Relaxed surfaces of PbBa3Cl4F4 (P4mm)

Miller indices refer to the conventional cell with roughly a = 6.1 Å, c = 7.2 Å. A slab's termination, or an adsorbate's site, needn't be the most stable one. Unless it was free, the lattice is the bulk crystal's, which may come from another functional.

A (001) slab (6 Ba, 8 Cl, 8 F and 2 Pb atoms), relaxed in r2SCAN+rVV10 with the first 8 atoms held:
24
Lattice="6.0957 0 0 0 6.0957 0 0 0 28.0588" pbc="T T F"
Pb 0 0 11.854
Ba 3.048 3.048 11.99
Cl 3.048 0 12.979
Cl 0 3.048 12.979
Cl 0 0 15.079
Cl 3.048 3.048 15.188
Ba 3.048 0 16.165
Ba 0 3.048 16.165
Cl 0 0 7.834
Cl 3.048 3.048 7.939
Ba 3.048 0 8.992
Ba 0 3.048 8.992
F 1.477 1.477 10.486
F 4.619 1.477 10.486
F 1.477 4.619 10.486
F 4.619 4.619 10.486
F 1.472 1.472 17.657
F 4.624 1.472 17.657
F 1.472 4.624 17.657
F 4.624 4.624 17.657
Pb 0 0 19.008
Ba 3.048 3.048 19.197
Cl 3.048 0 20.135
Cl 0 3.048 20.135

A (110) slab (9 Ba, 12 Cl, 12 F and 3 Pb atoms), relaxed in r2SCAN+rVV10:
36
Lattice="7.1793 0 0 0 8.6206 0 0 0 28.8682" pbc="T T F"
Cl 1.152 4.234 7.591
F 0.48 0.646 7.922
Ba 6.022 2.372 8.008
Cl 4.677 0.249 9.933
Cl 4.618 4.314 10.027
Ba 1.482 0.077 10.109
F 0.116 2.381 10.189
F 0.278 6.434 10.206
Pb 1.519 4.453 10.359
Ba 5.703 6.57 12.169
F 0.008 0.099 12.295
Ba 5.647 2.242 12.288
F 7.171 4.401 12.283
Cl 2.566 6.593 12.329
Cl 2.494 2.186 12.352
Pb 1.339 0.095 14.434
Cl 4.638 0.065 14.434
F 0.007 2.169 14.434
Ba 1.494 4.413 14.434
Cl 4.696 4.43 14.434
F 0.005 6.634 14.434
Cl 2.494 2.186 16.516
Cl 2.566 6.593 16.539
F 0.008 0.099 16.573
Ba 5.647 2.242 16.581
F 7.171 4.401 16.585
Ba 5.703 6.57 16.699
Pb 1.519 4.453 18.509
F 0.116 2.381 18.679
F 0.278 6.434 18.662
Ba 1.482 0.077 18.759
Cl 4.618 4.314 18.842
Cl 4.677 0.249 18.935
F 0.48 0.646 20.946
Ba 6.022 2.372 20.86
Cl 1.152 4.234 21.277

A (111) slab (9 Ba, 12 Cl, 12 F and 3 Pb atoms), relaxed in r2SCAN+rVV10 with the first 12 atoms held:
36
Lattice="8.6206 0 0 4.3103 8.3738 0 0 0 26.1754" pbc="T T F"
Cl 6.465 7.175 11.595
Cl 10.776 7.175 11.595
F 2.224 3.946 12.171
F 6.397 3.946 12.171
Pb 4.31 5.101 12.864
Ba 8.621 5.217 12.934
Ba 2.155 1.533 13.235
Ba 6.465 1.533 13.235
F 4.31 2.872 13.96
F 8.621 2.802 14.077
Cl 4.31 7.866 14.524
Cl 8.621 7.959 14.58
Cl 2.278 0.999 8.08
Cl 6.342 0.999 8.08
F 6.541 6.11 8.525
F 10.7 6.11 8.525
Ba 4.31 7.456 9.149
Pb 8.621 7.472 9.238
Ba 2.149 3.779 9.562
Ba 6.472 3.779 9.562
F 4.31 4.986 10.219
F 8.621 5.004 10.254
Cl 4.31 1.722 10.901
Cl 8.621 1.804 10.903
Cl 6.401 4.993 15.182
Cl 10.84 4.993 15.182
F 2.091 1.801 15.929
F 6.53 1.801 15.929
Pb 8.621 2.884 16.471
Ba 4.31 3.057 16.596
Ba 6.472 7.661 17.02
Ba 10.769 7.661 17.02
F 4.31 0.706 17.632
F 8.621 0.775 17.555
Cl 8.621 5.634 18.036
Cl 4.31 5.723 18.197

A (103) slab (15 Ba, 20 Cl, 20 F and 5 Pb atoms), relaxed in r2SCAN+rVV10 with the first 26 atoms held:
60
Lattice="6.0957 0 0 0 19.6458 0 0 0 28.3913" pbc="T T F"
F 1.475 17.973 12.015
F 4.62 17.973 12.015
Ba 0 13.207 12.252
Cl 0 9.973 12.355
Cl 3.048 3.531 12.628
Ba 3.048 0.332 12.821
F 1.475 15.226 13.094
F 4.62 15.226 13.094
Ba 3.048 10.369 13.366
Cl 3.048 7.175 13.57
Cl 0 0.694 13.742
Pb 0 17.092 13.809
F 1.475 12.299 14.243
F 4.62 12.299 14.243
Ba 0 7.532 14.48
Cl 0 4.299 14.583
Cl 3.048 17.503 14.856
Ba 3.048 14.304 15.048
F 1.475 9.552 15.321
F 4.62 9.552 15.321
Ba 3.048 4.695 15.594
Cl 3.048 1.501 15.798
Pb 0 11.418 16.036
Cl 0 14.666 15.97
F 1.475 6.625 16.471
F 4.62 6.625 16.471
Cl 0 1.524 7.934
Ba 3.048 2.071 8.903
Cl 3.048 18.431 9.028
F 1.596 4.039 9.733
F 4.5 4.039 9.733
Ba 0 18.902 9.996
Cl 0 15.621 10.113
Ba 3.048 6.064 10.628
Cl 3.048 9.008 10.562
F 1.547 1.181 10.841
F 4.548 1.181 10.841
Ba 3.048 16.054 11.084
Pb 0 3.278 11.246
Cl 3.048 12.938 11.39
Cl 0 6.181 11.614
Ba 0 1.938 16.565
Cl 0 18.357 16.827
Ba 3.048 8.68 17.228
Cl 3.048 11.849 17.207
F 1.471 3.888 17.578
F 4.624 3.888 17.578
Ba 3.048 18.663 17.752
Cl 3.048 15.52 18.14
Pb 0 5.899 18.174
Cl 0 8.914 18.287
Ba 0 16.003 18.737
F 1.509 0.987 18.768
F 4.587 0.987 18.768
Ba 3.048 3.163 19.438
Cl 3.048 6.242 19.363
F 1.377 17.968 19.693
F 4.719 17.968 19.693
Pb 0 0.115 20.272
Cl 0 3.188 20.631
